Relaxed point defects in NbBiK2O6 (R-3)

Each is one defect in a periodic cell, named by the atoms that it adds and removes. Nearby atoms may have rearranged, and its site needn't be the most stable one. Unless it was free, the lattice is the bulk crystal's, which may come from another functional.

O in place of one Bi atom (Bi5K12Nb6O37, charge -3), loosely relaxed in r2SCAN:
60
Lattice="-8.3487 -4.8201 0 -8.3487 4.8201 0 0 3.2134 -12.0211" pbc="T T T"
Nb -5.604 -0.012 -11.758
Nb -8.356 4.813 -11.778
Nb -2.803 4.771 -11.797
O -9.533 0.436 -10.868
O -12.411 1.079 -10.878
O -14.441 3.172 -10.886
O -8.812 3.155 -10.903
O -6.712 5.182 -10.875
O -9.558 5.993 -10.861
O -6.776 1.234 -10.848
O -3.211 3.145 -10.843
O -12.323 5.285 -10.844
K -11.24 3.104 -9.829
K -8.458 -1.524 -9.372
K -5.456 3.283 -9.401
K -13.993 1.62 -8.534
K -2.837 1.391 -8.442
K -8.343 1.922 -8.448
O -9.939 4.09 -7.869
O -10.836 1.474 -7.638
O -12.817 3.717 -7.599
O -16.172 1.76 -7.316
O -10.157 -1.466 -7.219
O -7.409 -0.193 -7.212
O -5.264 1.894 -7.176
O -4.773 4.611 -6.948
O -7.567 3.475 -6.475
Bi -11.031 3.274 -6.402
Bi -11.134 0.014 -6.171
Bi -5.601 0.034 -6.215
Bi -8.361 -1.774 -5.875
O -8.382 4.362 -5.704
Bi -5.621 3.276 -5.488
O -3.717 -0.17 -5.199
O -9.355 -0.012 -5.028
O -11.608 1.751 -4.999
O -9.338 3.573 -4.981
O -6.442 -1.37 -4.914
O -12.011 -1.251 -4.711
O -5.885 1.381 -4.59
O -8.894 -2.779 -4.216
O -6.369 4.046 -3.797
K -2.893 1.477 -3.47
K -13.809 1.558 -3.496
K -8.209 1.765 -3.497
K -10.898 -0.053 -2.657
K -8.427 4.932 -2.655
K -5.625 -0.165 -2.543
O -7.931 0.009 -1.182
O -2.373 -0.008 -1.154
O -4.421 1.929 -1.173
O -9.961 1.991 -1.163
O -7.143 -2.831 -1.132
O -10.018 -2.063 -1.139
O -4.433 -2.07 -1.148
O -13.311 0.003 -1.061
O -7.255 2.812 -1.115
Nb -5.572 3.186 -0.279
Nb -8.367 -1.621 -0.239
Nb -11.148 3.177 -0.221

O in place of one Bi atom (Bi5K12Nb6O37, charge -5), loosely relaxed in r2SCAN:
60
Lattice="-8.3487 -4.8201 0 -8.3487 4.8201 0 0 3.2134 -12.0211" pbc="T T T"
Nb -11.105 0.006 -11.829
Nb -5.545 0.007 -11.756
Nb -8.333 4.823 -11.755
O -9.49 0.463 -10.884
O -12.319 1.188 -10.91
O -6.738 1.224 -10.87
O -14.363 3.187 -10.865
O -8.82 3.189 -10.873
O -3.138 3.18 -10.929
O -12.225 5.214 -10.899
O -6.678 5.266 -10.887
O -9.504 6.049 -10.871
K -5.332 3.193 -9.58
K -8.423 -1.581 -9.525
K -11.154 3.059 -9.478
K -8.253 1.683 -8.439
K -14.138 1.788 -8.395
K -2.313 1.112 -7.817
O -7.005 3.72 -7.744
O -9.968 -1.247 -7.486
O -7.159 -0.443 -7.488
O -4.928 1.768 -7.462
O -4.541 4.63 -7.53
O -12.453 3.71 -7.322
O -8.042 6.487 -7.297
O -10.499 1.756 -7.219
Bi -11.212 -0.026 -6.378
Bi -5.5 0.147 -6.343
O -9.456 4.252 -6.196
Bi -5.891 3.478 -6.066
Bi -8.336 -1.681 -5.952
Bi -11.156 3.115 -5.521
O -8.387 3.817 -5.371
O -3.781 3.313 -5.244
O -12.313 1.4 -5.15
O -6.342 1.606 -5.122
O -6.495 -1.165 -4.994
O -9.51 -0.072 -5.047
O -3.967 -0.035 -4.851
O -8.699 -2.735 -4.247
O -6.163 4.227 -4.192
K -8.279 1.679 -3.551
O -10.504 2.891 -3.585
K -14.283 1.741 -3.464
K -2.741 1.778 -3.504
K -8.479 4.704 -2.965
K -11.317 0.299 -2.923
K -5.547 0.104 -2.766
O -2.265 0.045 -1.181
O -4.398 1.985 -1.184
O -7.224 2.823 -1.151
O -7.202 -2.883 -1.104
O -10.017 -1.94 -1.148
O -4.465 -1.947 -1.126
O -7.789 0.022 -1.127
O -13.397 0.052 -1.118
O -9.956 1.895 -1.075
Nb -8.341 -1.601 -0.263
Nb -11.104 3.216 -0.305
Nb -5.567 3.225 -0.275

O in place of one Bi atom (Bi5K12Nb6O37, charge +2, atomic moments summing to 0.9 μB), loosely relaxed in r2SCAN:
60
Lattice="-8.3487 -4.8201 0 -8.3487 4.8201 0 0 3.2134 -12.0211" pbc="T T T"
Nb -11.129 0.017 -11.827
Nb -5.547 -0.003 -11.806
Nb -8.34 4.827 -11.819
O -3.134 3.187 -10.904
O -12.272 5.323 -10.878
O -9.556 6.023 -10.907
O -9.534 0.527 -10.835
O -12.388 1.1 -10.818
O -6.783 1.138 -10.835
O -14.27 3.185 -10.824
O -8.725 3.202 -10.837
O -6.756 5.343 -10.831
K -5.513 3.238 -9.791
K -8.356 -1.545 -9.717
K -11.16 3.152 -9.638
K -2.729 1.79 -8.779
K -14.079 1.531 -8.561
K -8.158 1.617 -8.599
O -8.387 6.194 -7.481
O -4.864 1.469 -7.392
O -6.911 3.713 -7.411
O -10.033 4.645 -7.392
O -7.191 -0.707 -7.323
O -12.551 -0.306 -7.316
O -9.967 -1.346 -7.092
O -12.6 3.321 -7.141
O -8.761 4.989 -6.995
O -10.132 1.722 -6.898
Bi -5.524 -0.109 -6.173
Bi -5.448 3.106 -6.237
Bi -8.327 -1.736 -5.854
Bi -11.05 0.049 -5.926
Bi -10.993 3.272 -5.784
O -6.249 1.54 -5.028
O -6.554 -1.393 -4.779
O -3.859 -0.157 -4.809
O -12.484 -1.086 -4.723
O -8.241 4.795 -4.675
O -9.532 -0.598 -4.552
O -11.501 1.64 -4.56
O -8.523 -3.499 -4.399
O -9.354 4.011 -4.38
K -13.966 1.372 -3.399
K -8.365 1.565 -3.401
K -2.737 1.755 -3.389
K -5.512 -0.013 -2.373
K -11.144 0.009 -2.226
K -8.364 4.815 -1.927
O -7.071 -2.702 -1.168
O -4.372 -2.165 -1.22
O -9.908 -2.128 -1.175
O -13.59 0.02 -1.16
O -7.969 0.035 -1.17
O -2.496 0.051 -1.234
O -9.858 2.113 -1.219
O -4.292 2.132 -1.186
O -7.12 2.651 -1.188
Nb -11.135 3.217 -0.271
Nb -8.325 -1.587 -0.191
Nb -5.556 3.2 -0.177

O in place of one Bi atom (Bi5K12Nb6O37, charge -2, atomic moments summing to 0.9 μB), loosely relaxed in r2SCAN:
60
Lattice="-8.3487 -4.8201 0 -8.3487 4.8201 0 0 3.2134 -12.0211" pbc="T T T"
Nb -8.348 4.812 -11.768
Nb -11.138 -0.001 -11.708
Nb -5.561 0.001 -11.743
O -9.493 0.453 -10.796
O -12.356 1.179 -10.784
O -6.748 1.197 -10.818
O -14.373 3.193 -10.827
O -8.682 3.17 -10.812
O -3.205 3.17 -10.794
O -12.279 5.243 -10.819
O -6.764 5.356 -10.812
O -9.605 5.929 -10.817
K -8.449 -1.733 -9.566
K -10.975 3.185 -9.572
K -5.628 3.363 -9.564
K -8.142 1.401 -8.397
K -3.069 1.529 -8.404
K -13.837 1.892 -8.397
O -9.972 -1.393 -7.361
O -10.52 1.698 -7.368
O -7.431 3.82 -7.413
O -9.67 4.523 -7.418
O -4.557 4.499 -7.37
O -7.94 6.121 -7.406
O -7.16 -0.939 -7.302
O -5.573 1.852 -7.298
O -12.309 3.909 -7.309
O -8.35 4.817 -6.884
Bi -11.131 -0.004 -6.282
Bi -5.564 0 -5.97
Bi -8.434 -1.783 -5.836
Bi -10.943 3.231 -5.842
Bi -5.669 3.383 -5.836
O -9.446 -0.099 -5.017
O -11.884 1.513 -5.017
O -3.714 3.422 -4.998
O -6.533 4.695 -4.66
O -6.808 -1.173 -4.606
O -3.919 -0.476 -4.611
O -5.956 1.67 -4.605
O -0.781 1.67 -4.61
O -9.391 3.303 -4.643
K -8.231 1.482 -3.404
K -2.944 1.566 -3.372
K -13.874 1.761 -3.388
K -8.351 4.802 -2.777
K -11.116 0 -2.7
K -5.57 0.001 -2.433
O -7.168 -2.828 -1.108
O -10.03 -1.997 -1.071
O -4.423 -2.017 -1.095
O -13.411 0.027 -1.1
O -7.898 0.014 -1.117
O -2.303 0.032 -1.075
O -9.944 1.983 -1.133
O -4.389 1.977 -1.066
O -7.198 2.774 -1.132
Nb -8.352 -1.622 -0.189
Nb -11.116 3.202 -0.192
Nb -5.575 3.227 -0.189

O in place of one Bi atom (Bi5K12Nb6O37, charge -4, atomic moments summing to 0.9 μB), loosely relaxed in r2SCAN:
60
Lattice="-8.3487 -4.8201 0 -8.3487 4.8201 0 0 3.2134 -12.0211" pbc="T T T"
Nb -11.086 0.02 -11.821
Nb -8.317 4.823 -11.751
Nb -5.527 0.006 -11.738
O -9.478 0.504 -10.863
O -12.322 1.165 -10.888
O -6.728 1.216 -10.853
O -8.804 3.193 -10.863
O -3.044 3.189 -10.873
O -6.662 5.271 -10.887
O -14.33 3.178 -10.849
O -12.214 5.238 -10.847
O -9.492 6.031 -10.831
K -5.31 3.192 -9.652
K -8.407 -1.55 -9.523
K -11.14 3.024 -9.449
K -14.164 1.719 -8.416
K -8.24 1.676 -8.443
K -2.324 1.174 -8.016
O -6.973 3.768 -7.84
O -12.769 -0.192 -7.577
O -7.151 -0.449 -7.461
O -4.896 1.756 -7.475
O -9.944 -1.228 -7.42
O -12.467 3.68 -7.271
O -8.054 6.478 -7.305
O -10.436 1.816 -7.06
Bi -11.174 -0.012 -6.306
Bi -5.527 0.162 -6.32
O -9.521 4.243 -6.273
Bi -5.806 3.483 -6.209
Bi -8.32 -1.726 -5.926
O -8.531 3.554 -5.698
Bi -11.277 3.121 -5.499
O -6.377 1.682 -5.189
O -3.866 3.383 -5.172
O -12.363 1.384 -5.117
O -9.532 -0.156 -4.951
O -6.514 -1.123 -4.93
O -3.966 0.034 -4.845
O -6.493 4.359 -4.515
O -8.707 -2.823 -4.261
O -10.473 2.933 -3.644
K -8.256 1.603 -3.542
K -14.334 1.688 -3.456
K -2.747 1.84 -3.481
K -8.529 4.647 -2.929
K -11.27 0.348 -2.824
K -5.482 0.038 -2.679
O -2.296 0.054 -1.174
O -4.377 1.994 -1.176
O -7.203 2.831 -1.156
O -7.193 -2.892 -1.082
O -4.432 -1.97 -1.09
O -10.008 -1.936 -1.136
O -7.774 0.026 -1.119
O -13.39 0.059 -1.116
O -9.915 1.955 -1.074
Nb -5.552 3.227 -0.257
Nb -8.326 -1.6 -0.243
Nb -11.083 3.232 -0.237

K in place of one O atom (Bi6K13Nb6O35, charge +1), loosely relaxed in r2SCAN:
60
Lattice="-8.3487 -4.8201 0 -8.3487 4.8201 0 0 3.2134 -12.0211" pbc="T T T"
Nb -2.813 4.784 -11.97
Nb -5.594 -0.044 -11.791
Nb -8.378 4.803 -11.753
O -12.382 1.055 -10.857
O -3.183 3.172 -10.895
O -9.63 0.475 -10.849
O -6.907 1.006 -10.802
O -14.245 3.128 -10.793
O -8.818 3.154 -10.839
O -12.344 5.322 -10.837
O -6.747 5.251 -10.823
O -9.591 5.978 -10.82
K -5.673 3.01 -9.81
K -8.258 -1.538 -9.701
K -11.286 3.231 -9.661
K -11.265 -0.18 -8.785
K -14.167 1.469 -8.559
K -2.593 1.439 -8.52
K -8.399 1.869 -8.47
O -5.076 1.564 -7.625
O -6.996 3.841 -7.495
O -9.957 4.171 -7.383
O -8.099 6.516 -7.367
O -7.502 -0.328 -7.32
O -12.805 3.335 -7.304
O -10.707 1.441 -6.954
O -10.311 -1.406 -6.727
Bi -5.62 0.034 -6.365
Bi -8.314 4.776 -6.154
Bi -5.387 3.288 -6.088
Bi -8.338 -1.644 -5.883
Bi -11.177 3.261 -5.907
Bi -10.977 0.08 -5.382
O -3.917 -0.025 -5.052
O -6.185 1.621 -5.096
O -6.47 -1.364 -4.987
O -9.445 3.59 -4.8
O -6.742 4.422 -4.841
O -0.469 1.516 -4.747
O -9.195 -0.284 -4.454
O -11.622 1.821 -4.413
O -12.262 -1.006 -4.27
K -2.748 1.613 -3.465
K -13.998 1.464 -3.401
K -8.163 1.815 -3.378
K -5.561 -0.083 -2.634
K -8.377 4.843 -2.462
K -11.118 0.023 -2.09
O -7.132 -2.792 -1.153
O -9.937 -2.157 -1.215
O -4.429 -2.117 -1.157
O -2.432 -0.009 -1.234
O -4.382 2.046 -1.221
O -13.556 0.01 -1.122
O -7.907 0 -1.107
O -9.9 2.061 -1.135
O -7.228 2.773 -1.097
Nb -8.358 -1.639 -0.195
Nb -11.162 3.189 -0.219
Nb -5.593 3.181 -0.188

K in place of one O atom (Bi6K13Nb6O35, charge +3), loosely relaxed in r2SCAN:
60
Lattice="-8.3487 -4.8201 0 -8.3487 4.8201 0 0 3.2134 -12.0211" pbc="T T T"
Nb -8.23 4.75 -11.85
Nb -5.809 -0.174 -11.775
Nb -10.776 6.537 -11.793
Nb -11.099 0.045 -11.725
O -12.396 5.487 -11.578
O -6.603 5.15 -10.954
O -12.341 1.21 -10.878
O -8.776 3.185 -10.885
O -9.529 0.58 -10.777
O -6.864 1.087 -10.789
O -14.478 3.083 -10.83
O -9.325 6.043 -10.664
O -3.008 3.252 -10.616
K -11.123 3.153 -9.593
K -5.546 3.181 -9.503
K -8.422 -1.462 -9.296
K -14.012 1.499 -8.591
K -8.329 1.712 -8.535
K -2.833 1.605 -8.402
O -12.85 3.554 -7.422
O -10.003 4.418 -7.394
O -10.609 1.556 -7.34
O -5.129 1.644 -7.308
O -7.196 3.607 -7.275
O -4.5 4.433 -7.242
O -10.044 -1.428 -7.071
O -7.436 -0.27 -7.118
O -16.139 1.688 -7.12
Bi -11.188 3.193 -6.167
Bi -11.176 -0.018 -6.051
Bi -5.63 -0.006 -6.138
Bi -8.402 4.811 -6.069
Bi -5.614 3.196 -5.93
Bi -8.386 -1.61 -5.766
O -3.898 -0.255 -4.944
O -11.838 1.624 -4.888
O -6.089 1.532 -4.764
O -9.58 3.527 -4.838
O -6.594 -1.289 -4.714
O -12.325 -1.172 -4.684
O -6.881 4.315 -4.684
O -9.571 -0.275 -4.647
O -0.549 1.515 -4.64
K -14.07 1.39 -3.561
K -8.31 1.688 -3.526
K -2.849 1.677 -3.507
K -11.363 3.167 -2.953
K -5.728 0.174 -2.56
K -11.074 -0.16 -2.399
K -8.341 4.841 -2.427
O -7.07 -2.807 -1.155
O -7.912 -0.009 -1.159
O -4.28 1.999 -1.181
O -7.12 2.667 -1.239
O -9.907 -2.175 -1.137
O -13.497 0.036 -1.144
O -2.362 -0.037 -1.013
O -9.857 2.127 -1.029
Nb -5.52 3.139 -0.288
Nb -8.359 -1.609 -0.154

K in place of one O atom (Bi6K13Nb6O35, charge -1), loosely relaxed in r2SCAN:
60
Lattice="-8.3487 -4.8201 0 -8.3487 4.8201 0 0 3.2134 -12.0211" pbc="T T T"
Nb -2.797 4.793 -11.956
Nb -5.587 -0.053 -11.773
Nb -8.366 4.795 -11.758
O -9.574 0.445 -10.876
O -12.333 1.13 -10.89
O -8.809 3.15 -10.85
O -3.187 3.192 -10.876
O -6.712 5.209 -10.858
O -6.852 1.074 -10.829
O -14.32 3.124 -10.819
O -12.317 5.27 -10.843
O -9.565 5.979 -10.822
K -5.619 3.02 -9.679
K -8.301 -1.587 -9.567
K -11.18 3.272 -9.502
K -11.158 0.033 -8.768
K -14.108 1.409 -8.555
K -2.733 1.496 -8.551
K -8.202 1.881 -8.429
O -5.177 1.395 -7.654
O -6.945 3.897 -7.452
O -7.501 -0.335 -7.334
O -16.266 1.744 -7.32
O -12.798 3.222 -7.254
O -9.981 4.444 -7.312
O -10.39 1.706 -7.08
O -10.233 -1.465 -6.997
Bi -5.639 -0.095 -6.343
Bi -8.263 4.86 -6.145
Bi -8.476 -1.58 -5.915
Bi -11.078 3.257 -5.901
Bi -5.441 3.114 -5.84
Bi -11.334 0.07 -5.608
O -3.92 -0.057 -5.05
O -6.588 -1.4 -4.955
O -6.33 1.407 -4.984
O -9.379 3.676 -4.776
O -6.757 4.433 -4.759
O -8.829 -3.259 -4.743
O -9.52 -0.333 -4.568
O -11.512 1.885 -4.37
O -12.409 -1.119 -4.116
K -2.725 1.622 -3.498
K -13.918 1.477 -3.442
K -8.405 1.701 -3.448
K -5.574 -0.05 -2.726
K -8.345 4.827 -2.54
K -11.085 0.026 -2.264
O -9.949 -2.13 -1.209
O -2.388 -0.011 -1.208
O -4.401 1.982 -1.198
O -7.139 -2.825 -1.148
O -4.444 -2.068 -1.128
O -13.507 0.01 -1.115
O -7.909 -0.004 -1.128
O -9.924 2.036 -1.116
O -7.232 2.77 -1.121
Nb -8.345 -1.643 -0.215
Nb -11.159 3.191 -0.214
Nb -5.586 3.178 -0.226

K in place of one O atom (Bi6K13Nb6O35, charge +2, atomic moments summing to 0.8 μB), loosely relaxed in r2SCAN:
60
Lattice="-8.3487 -4.8201 0 -8.3487 4.8201 0 0 3.2134 -12.0211" pbc="T T T"
Nb -2.818 4.789 -11.996
Nb -5.599 -0.036 -11.785
Nb -8.379 4.806 -11.742
O -9.64 0.487 -10.863
O -12.39 1.049 -10.876
O -3.178 3.179 -10.908
O -6.911 1.013 -10.791
O -14.24 3.134 -10.796
O -8.798 3.156 -10.823
O -6.746 5.254 -10.818
O -12.365 5.354 -10.817
O -9.597 5.98 -10.818
K -5.644 3.019 -9.822
K -8.267 -1.531 -9.732
K -11.267 3.23 -9.729
K -11.271 -0.17 -8.839
K -2.61 1.435 -8.556
K -14.134 1.508 -8.596
K -8.368 1.884 -8.501
O -5.011 1.662 -7.44
O -6.895 3.864 -7.431
O -9.915 4.194 -7.41
O -8.061 6.52 -7.375
O -7.463 -0.299 -7.291
O -12.773 3.408 -7.343
O -10.7 1.481 -7.035
O -10.278 -1.39 -6.795
Bi -5.605 -0.007 -6.298
Bi -8.315 4.804 -6.155
Bi -8.326 -1.654 -5.89
Bi -5.506 3.185 -5.907
Bi -11.149 3.275 -5.947
Bi -10.934 0.104 -5.481
O -6.461 -1.435 -4.987
O -3.902 -0.06 -5.015
O -6.259 1.506 -4.964
O -0.498 1.51 -4.764
O -9.411 3.544 -4.843
O -6.776 4.433 -4.765
O -12.291 -1.057 -4.459
O -9.226 -0.322 -4.462
O -11.623 1.785 -4.48
K -13.979 1.491 -3.357
K -2.748 1.614 -3.446
K -8.27 1.775 -3.29
K -5.582 -0.088 -2.553
K -8.38 4.853 -2.422
K -11.145 0.008 -2.137
O -2.451 -0.014 -1.25
O -9.939 -2.149 -1.229
O -4.431 -2.131 -1.154
O -4.381 2.07 -1.248
O -7.132 -2.776 -1.147
O -13.562 0.016 -1.127
O -7.928 0.008 -1.106
O -9.925 2.035 -1.12
O -7.239 2.777 -1.092
Nb -8.365 -1.632 -0.191
Nb -11.17 3.19 -0.214
Nb -5.598 3.187 -0.193

K in place of one Bi atom (Bi5K13Nb6O36, charge -4), loosely relaxed in r2SCAN:
60
Lattice="-8.3487 -4.8201 0 -8.3487 4.8201 0 0 3.2134 -12.0211" pbc="T T T"
Nb -11.136 -0.003 -11.81
Nb -5.567 0.003 -11.783
Nb -8.345 4.817 -11.773
O -9.507 0.444 -10.899
O -12.338 1.18 -10.895
O -6.78 1.188 -10.864
O -14.347 3.177 -10.87
O -8.89 3.193 -10.913
O -3.215 3.186 -10.895
O -6.67 5.16 -10.909
O -12.279 5.278 -10.866
O -9.483 6.095 -10.905
K -8.26 -1.37 -9.408
K -5.411 3.014 -9.408
K -11.38 3.172 -9.425
K -14.04 1.403 -8.563
K -2.541 1.591 -8.56
K -8.464 1.829 -8.563
O -16.104 1.977 -7.375
O -6.94 3.324 -7.373
O -10.334 4.326 -7.394
O -9.97 -1.262 -7.317
O -10.636 1.626 -7.335
O -4.453 4.434 -7.321
O -7.369 -0.049 -7.171
O -4.712 1.589 -7.176
O -12.962 3.298 -7.188
Bi -11.134 -0.002 -6.17
Bi -5.564 0.003 -6.137
K -8.351 4.825 -5.981
Bi -8.353 -1.592 -5.888
Bi -11.133 3.194 -5.901
Bi -5.556 3.212 -5.888
O -9.456 -0.047 -4.889
O -11.934 1.478 -4.897
O -3.666 3.393 -4.888
O -4.011 -0.366 -4.753
O -6.648 -1.156 -4.741
O -6.016 1.518 -4.735
O -8.837 -2.863 -4.372
O -9.792 3.405 -4.383
O -6.41 4.274 -4.374
K -2.775 1.454 -3.511
K -14.051 1.677 -3.491
K -8.216 1.682 -3.49
K -11.141 0.001 -2.734
K -8.353 4.819 -2.715
K -5.551 -0.005 -2.594
O -10.011 -2.004 -1.169
O -2.313 0.019 -1.166
O -4.385 1.999 -1.184
O -7.172 -2.844 -1.137
O -4.442 -2.012 -1.144
O -13.405 0.038 -1.13
O -7.846 0.023 -1.143
O -9.969 1.949 -1.135
O -7.226 2.831 -1.131
Nb -8.365 -1.607 -0.269
Nb -11.119 3.209 -0.264
Nb -5.561 3.214 -0.266

K in place of one Bi atom (Bi5K13Nb6O36, charge -3, atomic moments summing to 0.8 μB), loosely relaxed in r2SCAN:
60
Lattice="-8.3487 -4.8201 0 -8.3487 4.8201 0 0 3.2134 -12.0211" pbc="T T T"
Nb -11.137 -0.008 -11.82
Nb -5.579 -0.005 -11.782
Nb -8.352 4.811 -11.769
O -9.506 0.43 -10.9
O -12.34 1.174 -10.895
O -6.796 1.177 -10.863
O -14.362 3.172 -10.859
O -8.874 3.175 -10.909
O -3.212 3.184 -10.883
O -6.682 5.167 -10.892
O -12.297 5.287 -10.857
O -9.504 6.068 -10.875
K -5.483 3.047 -9.464
K -11.285 3.183 -9.516
K -8.334 -1.463 -9.437
K -13.901 1.417 -8.63
K -2.679 1.61 -8.572
K -8.415 1.765 -8.568
O -10.277 4.335 -7.468
O -10.624 1.564 -7.386
O -7.009 3.385 -7.371
O -4.453 4.369 -7.363
O -7.362 -0.246 -7.184
O -4.827 1.573 -7.23
O -15.851 2.136 -7.23
O -12.906 3.306 -7.236
O -9.944 -1.409 -7.144
Bi -11.178 -0.015 -6.175
Bi -5.517 -0.046 -6.143
Bi -11.071 3.194 -5.973
K -8.367 4.972 -6.022
Bi -5.607 3.198 -5.911
Bi -8.39 -1.484 -5.684
O -11.95 1.509 -4.964
O -3.714 3.406 -4.889
O -3.95 -0.361 -4.805
O -9.49 0.083 -4.85
O -6.054 1.482 -4.786
O -6.608 -1.16 -4.686
O -9.71 3.431 -4.504
O -6.468 4.263 -4.41
O -8.857 -2.834 -4.278
K -2.834 1.472 -3.49
K -14.019 1.63 -3.472
K -8.19 1.77 -3.446
K -11.15 0.028 -2.702
K -8.378 4.816 -2.665
K -5.533 -0.011 -2.569
O -10.014 -2.014 -1.171
O -2.338 0.015 -1.168
O -4.391 2.002 -1.186
O -7.168 -2.847 -1.145
O -4.44 -2.032 -1.146
O -13.411 0.035 -1.123
O -7.849 0.025 -1.147
O -9.964 1.962 -1.127
O -7.236 2.839 -1.113
Nb -8.364 -1.611 -0.272
Nb -5.564 3.213 -0.255
Nb -11.132 3.204 -0.245

Nb in place of one O atom (Bi6K12Nb7O35, charge +5), loosely relaxed in r2SCAN:
60
Lattice="-8.3487 -4.8201 0 -8.3487 4.8201 0 0 3.2134 -12.0211" pbc="T T T"
Nb -5.524 0.026 -11.778
Nb -8.309 4.835 -11.61
O -12.222 1.02 -10.854
O -13.995 3.179 -10.773
O -3.985 0.655 -10.714
O -6.792 1.097 -10.748
O -8.61 3.185 -10.665
O -3.161 3.389 -10.651
O -6.694 5.39 -10.703
O -9.581 5.975 -10.696
O -9.502 0.498 -10.627
K -7.958 -1.768 -9.795
K -11.197 3.315 -9.73
K -5.675 3.102 -9.491
Nb -10.748 -0.129 -9.371
K -13.869 1.681 -8.465
K -2.718 1.248 -8.363
K -8.314 1.894 -8.3
O -9.895 -1.189 -8.079
O -11.324 1.136 -8.126
O -7.144 -0.295 -7.493
O -7.913 6.403 -7.504
O -12.591 3.723 -7.284
O -9.803 3.948 -7.327
O -6.827 3.753 -7.048
O -4.829 1.855 -6.77
Bi -8.326 -1.576 -6.295
Bi -11.439 -0.228 -6.126
Bi -5.594 -0.005 -6.085
Bi -8.354 4.885 -6.093
Bi -11.144 3.332 -5.809
O -9.493 -0.136 -5.385
Bi -5.82 3.079 -5.329
O -0.975 1.729 -5.244
O -6.663 -1.506 -5.065
O -11.659 1.539 -5.01
O -4.068 -0.344 -4.65
O -6.515 1.313 -4.623
O -9.485 3.738 -4.644
O -6.931 4.647 -4.522
O -12.476 -1.139 -4.372
K -2.759 1.551 -3.498
K -13.822 1.683 -3.404
K -8.719 1.511 -3.317
K -5.647 -0.111 -2.414
K -11.281 0.013 -2.303
K -8.309 4.874 -2.282
O -4.406 2.08 -1.277
O -7.071 -2.661 -1.099
O -13.665 0.028 -1.149
O -2.413 -0.039 -1.051
O -12.664 2.615 -1.103
O -9.923 -2.025 -1.033
O -7.863 0.069 -1.006
O -9.958 1.905 -0.956
O -7.244 2.796 -1.005
Nb -2.887 1.656 -0.215
Nb -8.216 -1.522 -0.067
Nb -11.102 3.1 -0.053
Nb -5.619 3.257 -0.131

Nb in place of one O atom (Bi6K12Nb7O35, charge +7), loosely relaxed in r2SCAN:
60
Lattice="-8.3487 -4.8201 0 -8.3487 4.8201 0 0 3.2134 -12.0211" pbc="T T T"
Nb -8.074 4.74 -11.819
Nb -5.856 -0.174 -11.737
Nb -11.159 0.299 -11.713
O -12.363 5.346 -11.428
O -9.454 6.047 -11.265
O -2.999 3.249 -11.212
O -6.466 5.09 -10.98
O -12.375 1.464 -10.898
O -14.661 3.042 -10.938
O -6.921 1.033 -10.683
O -8.597 3.241 -10.744
O -9.656 0.812 -10.648
K -11.025 3.309 -9.658
K -8.488 -1.452 -9.407
K -5.572 3.129 -9.401
K -13.969 1.563 -8.67
K -2.753 1.545 -8.576
K -8.373 1.712 -8.481
O -12.888 3.628 -7.393
O -10.622 1.533 -7.189
O -16.066 1.666 -7.16
O -10.047 -1.485 -7.113
O -12.903 -0.238 -7.072
O -7.408 -0.229 -7.133
O -4.92 1.672 -7.135
O -7.195 3.469 -7.094
O -9.957 4.453 -7.115
Bi -11.281 3.19 -6.247
Bi -5.659 0.037 -6.076
Bi -11.134 -0.143 -5.999
Bi -8.236 4.872 -5.986
Bi -8.345 -1.623 -5.844
Bi -5.544 3.206 -5.785
O -6.579 -1.283 -4.737
O -3.819 -0.588 -4.664
O -9.509 -0.285 -4.698
O -0.525 1.526 -4.652
O -12.3 -1.068 -4.55
O -5.784 1.496 -4.592
O -11.556 1.666 -4.511
O -6.865 4.261 -4.537
O -9.533 3.62 -4.3
K -14.036 1.431 -3.506
K -8.069 1.504 -3.509
K -2.908 1.649 -3.533
Nb -10.953 3.047 -3.316
K -5.736 0.014 -2.355
K -11.019 -0.353 -2.342
K -8.265 5.005 -2.274
O -3.263 -0.598 -1.837
O -10.265 2.12 -1.738
O -7.16 2.678 -1.251
O -13.539 0.123 -1.175
O -4.209 2.142 -1.2
O -7.017 -2.643 -1.093
O -9.831 -2.352 -1.077
O -8.067 0.019 -1.12
Nb -5.543 3.23 -0.371
Nb -11.065 3.225 -0.204
Nb -8.351 -1.575 -0.01

Nb in place of one O atom (Bi6K12Nb7O35, charge +6, atomic moments summing to 0.8 μB), loosely relaxed in r2SCAN:
60
Lattice="-8.3487 -4.8201 0 -8.3487 4.8201 0 0 3.2134 -12.0211" pbc="T T T"
Nb -5.532 0.002 -11.786
Nb -8.317 4.812 -11.592
O -12.219 0.951 -10.774
O -14.017 3.152 -10.778
O -3.981 0.601 -10.73
O -6.812 1.053 -10.744
O -8.622 3.156 -10.656
O -6.706 5.374 -10.694
O -9.594 5.944 -10.693
O -3.156 3.317 -10.606
O -9.559 0.468 -10.55
K -8.011 -1.753 -9.825
K -11.209 3.272 -9.688
K -5.703 3.083 -9.527
Nb -10.837 -0.193 -9.368
K -13.942 1.736 -8.482
K -2.7 1.218 -8.38
K -8.315 1.861 -8.309
O -9.97 -1.166 -7.993
O -11.535 1.003 -7.996
O -7.968 6.397 -7.554
O -7.117 -0.331 -7.542
O -9.802 3.91 -7.288
O -12.565 3.709 -7.245
O -6.859 3.787 -7.14
O -4.851 1.859 -6.885
Bi -8.299 -1.583 -6.33
Bi -11.309 -0.084 -6.094
Bi -5.585 0.011 -6.116
Bi -8.35 4.904 -6.113
Bi -11.137 3.427 -5.731
Bi -5.819 3.092 -5.479
O -9.362 -0.027 -5.43
O -0.962 1.769 -5.255
O -6.648 -1.485 -5.087
O -11.605 1.61 -4.929
O -6.496 1.36 -4.684
O -12.396 -1.146 -4.551
O -4.081 -0.235 -4.632
O -9.464 3.836 -4.592
O -6.857 4.658 -4.593
K -2.697 1.586 -3.458
K -13.846 1.711 -3.394
K -8.659 1.564 -3.283
K -5.642 -0.09 -2.414
K -11.298 0.015 -2.293
K -8.255 4.871 -2.292
O -13.689 0.007 -1.154
O -4.389 2.088 -1.242
O -7.067 -2.661 -1.106
O -12.663 2.591 -1.114
O -9.931 -2.032 -0.99
O -2.393 -0.049 -1.012
O -7.84 0.056 -0.992
O -9.956 1.866 -0.959
O -7.258 2.783 -0.997
Nb -2.878 1.636 -0.192
Nb -8.206 -1.528 -0.064
Nb -11.103 3.053 -0.065
Nb -5.647 3.239 -0.119
